Relaxed structures: Cmcm Pd3S(001) on P63mc AlN(11-20)

4 cells of Pd3S(001) on 3 of AlN(11-20), with [010] along [1-100]; the film is strained by +1.2% and +0.3% in the plane and −1.5% along its normal. The learned potential PET-MAD placed the film on the substrate, for up to three pairs of terminations. DFT then relaxed up to 6 Å on each side of the interface, with the rest of the substrate held and the rest of the film rigid, and the same atoms of each slab alone.

The strained slab of Cmcm Pd3S(001) alone (48 Pd and 16 S atoms), relaxed in r2SCAN+rVV10:
64
Lattice="0 5.3721 0 -14.9154 0 0 0 0 24" pbc="T T F"
Pd -12.315 0.32 6.719
Pd -4.819 0.298 6.719
Pd -10.744 3.083 6.721
Pd -3.262 3.103 6.72
S -9.587 1.167 7.291
S -2.14 1.163 7.283
S -13.582 3.853 7.292
S -6.126 3.858 7.294
Pd -14.838 1.84 7.505
Pd -7.375 1.84 7.511
Pd -8.325 4.524 7.515
Pd -0.864 4.527 7.512
Pd -12.399 2.422 8.667
Pd -4.93 2.425 8.653
Pd -10.726 5.114 8.725
Pd -3.255 5.112 8.742
Pd -2.101 2.546 9.209
Pd -9.561 2.554 9.209
Pd -13.589 5.255 9.195
Pd -6.127 5.261 9.191
S -13.447 1.647 10.761
S -5.988 1.649 10.758
S -9.681 4.334 10.775
S -2.22 4.33 10.777
Pd -8.274 0.796 10.906
Pd -0.817 0.793 10.911
Pd -14.86 3.478 10.893
Pd -7.402 3.482 10.889
Pd -11.951 3.671 11.025
Pd -4.495 3.671 11.02
Pd -11.195 0.987 11.057
Pd -3.74 0.988 11.064
Pd -13.432 0.056 12.452
Pd -5.974 0.056 12.452
Pd -9.703 2.742 12.452
Pd -2.246 2.742 12.452
S -9.709 1.035 13.973
S -2.251 1.035 13.973
Pd -14.889 1.923 14.002
Pd -11.977 1.926 14.007
Pd -7.431 1.923 14.002
Pd -4.519 1.926 14.007
S -13.438 3.721 13.973
S -5.98 3.721 13.973
Pd -11.16 4.609 14.002
Pd -8.248 4.612 14.007
Pd -3.702 4.609 14.002
Pd -0.791 4.612 14.007
Pd -13.433 0.004 15.547
Pd -5.975 0.004 15.547
Pd -9.704 2.691 15.547
Pd -2.246 2.691 15.547
Pd -11.147 0.713 16.91
Pd -8.266 0.713 16.907
Pd -3.689 0.713 16.91
Pd -0.808 0.713 16.907
Pd -14.875 3.399 16.91
Pd -11.995 3.399 16.907
Pd -7.418 3.399 16.91
Pd -4.537 3.399 16.907
S -13.433 1.613 17.205
S -5.975 1.613 17.205
S -9.704 4.299 17.205
S -2.246 4.299 17.205

The interface (72 Al, 72 N, 48 Pd and 16 S atoms), relaxed in r2SCAN+rVV10:
208
Lattice="0 5.3721 0 -14.9154 0 0 0 0 43.2" pbc="T T F"
N -11.808 0.896 6.676
N -6.837 0.896 6.676
N -1.865 0.896 6.676
N -14.293 4.478 6.677
N -9.321 4.478 6.677
N -4.349 4.478 6.677
Al -10.046 0.734 6.847
Al -5.074 0.734 6.847
Al -0.102 0.734 6.847
Al -12.53 4.64 6.844
Al -7.559 4.64 6.844
Al -2.587 4.64 6.844
N -14.324 1.79 8.196
Al -12.428 1.804 8.159
N -9.353 1.79 8.196
Al -7.456 1.804 8.159
N -4.381 1.79 8.196
Al -2.484 1.804 8.159
N -11.838 3.582 8.194
Al -9.943 3.568 8.158
N -6.867 3.582 8.194
Al -4.971 3.568 8.158
N -1.895 3.582 8.194
Al 0.001 3.568 8.158
N -11.853 0.905 9.752
Al -9.953 0.891 9.771
N -6.881 0.905 9.752
Al -4.981 0.891 9.771
N -1.909 0.905 9.752
Al -0.009 0.891 9.771
N -14.338 4.468 9.751
Al -12.438 4.482 9.77
N -9.366 4.468 9.751
Al -7.466 4.482 9.77
N -4.395 4.468 9.751
Al -2.494 4.482 9.77
N -14.333 1.79 11.304
Al -12.438 1.794 11.306
N -9.361 1.79 11.304
Al -7.466 1.794 11.306
N -4.39 1.79 11.304
Al -2.494 1.794 11.306
N -11.848 3.582 11.303
Al -9.952 3.579 11.306
N -6.876 3.582 11.303
Al -4.98 3.579 11.306
N -1.904 3.582 11.303
Al -0.009 3.579 11.306
N -11.849 0.895 12.852
Al -9.952 0.895 12.852
N -6.878 0.895 12.852
Al -4.98 0.895 12.852
N -1.906 0.895 12.852
Al -0.008 0.895 12.852
N -14.335 4.477 12.852
Al -12.438 4.477 12.852
N -9.364 4.477 12.852
Al -7.466 4.477 12.852
N -4.392 4.477 12.852
Al -2.494 4.477 12.852
N -14.335 1.791 14.403
Al -12.438 1.791 14.403
N -9.364 1.791 14.403
Al -7.466 1.791 14.403
N -4.392 1.791 14.403
Al -2.494 1.791 14.403
N -11.849 3.581 14.403
Al -9.952 3.581 14.403
N -6.878 3.581 14.403
Al -4.98 3.581 14.403
N -1.906 3.581 14.403
Al -0.008 3.581 14.403
N -11.849 0.895 15.954
Al -9.952 0.895 15.954
N -6.878 0.895 15.954
Al -4.98 0.895 15.954
N -1.906 0.895 15.954
Al -0.008 0.895 15.954
N -14.335 4.477 15.954
Al -12.438 4.477 15.954
N -9.364 4.477 15.954
Al -7.466 4.477 15.954
N -4.392 4.477 15.954
Al -2.494 4.477 15.954
N -14.335 1.791 17.505
Al -12.438 1.791 17.505
N -9.364 1.791 17.505
Al -7.466 1.791 17.505
N -4.392 1.791 17.505
Al -2.494 1.791 17.505
N -11.849 3.581 17.505
Al -9.952 3.581 17.505
N -6.878 3.581 17.505
Al -4.98 3.581 17.505
N -1.906 3.581 17.505
Al -0.008 3.581 17.505
N -4.392 4.478 19.044
N -11.844 0.899 19.066
Al -9.949 0.889 19.062
N -6.888 0.89 19.063
Al -4.988 0.892 19.05
N -1.903 0.905 19.052
Al -0.006 0.901 19.054
N -14.33 4.483 19.058
Al -12.433 4.477 19.069
N -9.369 4.465 19.066
Al -7.471 4.47 19.061
Al -2.493 4.488 19.05
N -14.322 1.808 20.59
Al -12.431 1.793 20.622
N -9.371 1.762 20.633
Al -7.467 1.777 20.628
N -4.401 1.79 20.583
Al -2.507 1.821 20.588
N -11.848 3.591 20.638
Al -9.949 3.56 20.617
N -6.886 3.572 20.609
Al -4.988 3.573 20.584
N -1.897 3.604 20.599
Al -0.003 3.594 20.613
N -1.895 0.936 22.124
Al -0.025 0.925 22.134
N -4.377 4.486 22.107
Al -2.5 4.535 22.132
Al -9.971 0.842 22.194
N -11.866 0.892 22.205
N -6.854 0.877 22.188
Al -4.955 0.888 22.17
N -9.331 4.447 22.181
N -14.336 4.514 22.176
Al -12.444 4.483 22.221
Al -7.433 4.47 22.188
N -4.29 1.786 23.617
N -14.401 1.902 23.615
Al -9.949 3.446 23.61
N -6.753 3.51 23.63
Al -4.916 3.477 23.59
N -9.31 1.73 23.667
Al -12.548 1.848 23.688
Al -7.462 1.8 23.698
Al -2.484 1.883 23.654
N -11.783 3.521 23.687
N -1.945 3.687 23.695
Al -0.092 3.652 23.703
Pd -3.187 4.776 25.141
Pd -0.606 0.944 25.189
Pd -6.362 4.434 25.584
S -12.325 0.76 25.713
Pd -10.085 1.515 25.83
Pd -11.002 4.186 25.816
S -8.694 3.458 25.91
Pd -13.852 4.343 25.901
Pd -7.348 1.551 26.203
Pd -2.747 2.211 26.348
S -4.733 0.451 26.424
S -0.483 2.838 26.58
Pd -1.45 4.806 27.319
Pd -12.665 2.315 27.374
Pd -5.193 2.467 27.441
Pd -8.888 5.007 27.508
Pd -3.777 0.273 28.622
Pd -14.169 0.295 28.941
Pd -11.251 0.439 28.925
Pd -10.425 3.102 28.929
Pd -6.709 0.426 29.045
S -1.514 1.129 28.997
Pd -0.046 2.984 28.959
Pd -7.518 3.077 29.016
S -12.621 3.921 29.023
S -9.005 1.275 29.081
Pd -2.955 2.997 29.117
S -5.318 3.959 29.11
Pd -12.724 2.198 30.558
Pd -5.267 2.198 30.558
Pd -8.995 4.884 30.558
Pd -1.538 4.884 30.558
S -12.73 0.494 32.092
S -5.272 0.494 32.092
Pd -10.456 1.385 32.086
Pd -7.536 1.388 32.089
Pd -2.999 1.385 32.086
Pd -0.079 1.388 32.089
S -9.001 3.18 32.092
S -1.543 3.18 32.092
Pd -14.185 4.071 32.086
Pd -11.265 4.074 32.089
Pd -6.728 4.071 32.086
Pd -3.807 4.074 32.089
Pd -12.724 2.192 33.637
Pd -5.266 2.192 33.637
Pd -8.995 4.878 33.637
Pd -1.537 4.878 33.637
Pd -14.187 0.25 35.121
Pd -11.264 0.246 35.116
Pd -6.729 0.25 35.121
Pd -3.806 0.246 35.116
Pd -10.458 2.936 35.121
Pd -7.535 2.932 35.116
Pd -3.001 2.936 35.121
Pd -0.077 2.932 35.116
S -9 1.179 35.277
S -1.542 1.179 35.277
S -12.729 3.865 35.277
S -5.271 3.865 35.277
Pd -12.723 2.044 36.558
Pd -5.265 2.044 36.558
Pd -8.994 4.73 36.558
Pd -1.537 4.73 36.558

The strained slab of Cmcm Pd3S(001) alone (48 Pd and 16 S atoms), relaxed in r2SCAN+rVV10:
64
Lattice="0 5.3721 0 -14.9154 0 0 0 0 24" pbc="T T F"
S -12.797 0.771 6.551
S -5.339 0.771 6.551
S -9.068 3.458 6.551
S -1.611 3.457 6.551
Pd -10.495 1.666 6.967
Pd -7.641 1.666 6.967
Pd -3.038 1.665 6.966
Pd -0.183 1.666 6.967
Pd -14.224 4.351 6.967
Pd -11.37 4.352 6.967
Pd -6.766 4.352 6.967
Pd -3.912 4.351 6.966
Pd -12.798 2.347 8.27
Pd -5.34 2.347 8.27
Pd -9.069 5.033 8.27
Pd -1.611 5.033 8.27
Pd -14.252 0.43 9.769
Pd -11.345 0.43 9.77
Pd -6.794 0.43 9.769
Pd -3.887 0.43 9.77
Pd -10.523 3.116 9.769
Pd -7.616 3.116 9.77
Pd -3.065 3.116 9.769
Pd -0.158 3.116 9.77
S -9.069 1.284 9.879
S -1.611 1.284 9.879
S -12.798 3.97 9.879
S -5.34 3.97 9.879
Pd -12.799 2.241 11.379
Pd -5.342 2.241 11.379
Pd -9.07 4.927 11.379
Pd -1.613 4.927 11.379
S -12.805 0.537 12.913
S -5.347 0.537 12.913
Pd -10.531 1.428 12.908
Pd -7.611 1.431 12.91
Pd -3.074 1.428 12.908
Pd -0.154 1.431 12.91
S -9.076 3.223 12.913
S -1.618 3.223 12.913
Pd -14.26 4.114 12.908
Pd -11.34 4.117 12.91
Pd -6.803 4.114 12.908
Pd -3.882 4.117 12.91
Pd -12.799 2.235 14.458
Pd -5.341 2.235 14.458
Pd -9.07 4.921 14.458
Pd -1.612 4.921 14.458
Pd -14.262 0.293 15.942
Pd -11.339 0.289 15.938
Pd -6.804 0.293 15.942
Pd -3.881 0.289 15.938
Pd -10.533 2.979 15.942
Pd -7.61 2.975 15.938
Pd -3.076 2.979 15.942
Pd -0.152 2.975 15.938
S -9.075 1.222 16.099
S -1.617 1.222 16.099
S -12.804 3.908 16.099
S -5.346 3.908 16.099
Pd -12.798 2.087 17.379
Pd -5.34 2.087 17.379
Pd -9.069 4.773 17.379
Pd -1.611 4.773 17.379
